Relaxed crystal structures

InTaSe2 (P-6m2), relaxed in r2SCAN+rVV10:
{"group": "P-6m2", "cell": {"a": 3.413, "c": 9.26}, "sites": [["In", "1a", 0, 0, 0], ["Ta", "1d", "1/3", "2/3", 0.5], ["Se", "2g", 0, 0, 0.3204]]}

In3Se4 (R-3m), relaxed in r2SCAN+rVV10:
{"group": "R-3m", "cell": {"a": 3.997, "c": 38.232}, "sites": [["In", "3a", 0, 0, 0], ["In", "6c", 0, 0, 0.4264], ["Se", "6c", 0, 0, 0.1271], ["Se", "6c", 0, 0, 0.2906]]}

In3Se4 (C2/m), relaxed in r2SCAN+rVV10:
{"group": "C2/m", "cell": {"a": 19.811, "b": 4.009, "c": 9.67, "beta": 102.13}, "sites": [["In", "2a", 0, 0, 0], ["In", "2d", 0, 0.5, 0.5], ["In", "4i", 0.1381, 0, 0.3893], ["In", "4i", 0.2186, 0, 0.8395], ["Se", "4i", 0.7403, 0, 0.6554], ["Se", "4i", 0.0878, 0, 0.6188], ["Se", "4i", 0.5609, 0, 0.265], ["Se", "4i", 0.6608, 0, -0.0298]]}

In3Se4 (C2/m), relaxed in r2SCAN:
{"group": "C2/m", "cell": {"a": 19.987, "b": 4.015, "c": 9.869, "beta": 101.65}, "sites": [["In", "2a", 0, 0, 0], ["In", "2d", 0, 0.5, 0.5], ["In", "4i", 0.1344, 0, 0.3792], ["In", "4i", 0.2224, 0, 0.8408], ["Se", "4i", 0.7442, 0, 0.6611], ["Se", "4i", 0.0892, 0, 0.6098], ["Se", "4i", 0.5574, 0, 0.2617], ["Se", "4i", 0.6617, 0, -0.0361]]}

CuIn2Se4 (I-4), relaxed in r2SCAN+rVV10:
{"group": "I-4", "cell": {"a": 5.619, "c": 11.417}, "sites": [["Cu", "2a", 0, 0, 0], ["In", "2b", 0, 0, 0.5], ["In", "2c", 0, 0.5, 0.25], ["Se", "8g", 0.2053, 0.2616, 0.8697]]}

CuIn2Se4 (Fd-3m), relaxed in r2SCAN+rVV10:
{"group": "Fd-3m", "origin": 2, "cell": {"a": 10.986}, "sites": [["Cu", "8a", 0.125, 0.125, 0.125], ["In", "16d", 0.5, 0.5, 0.5], ["Se", "32e", 0.2509, 0.2509, 0.2509]]}
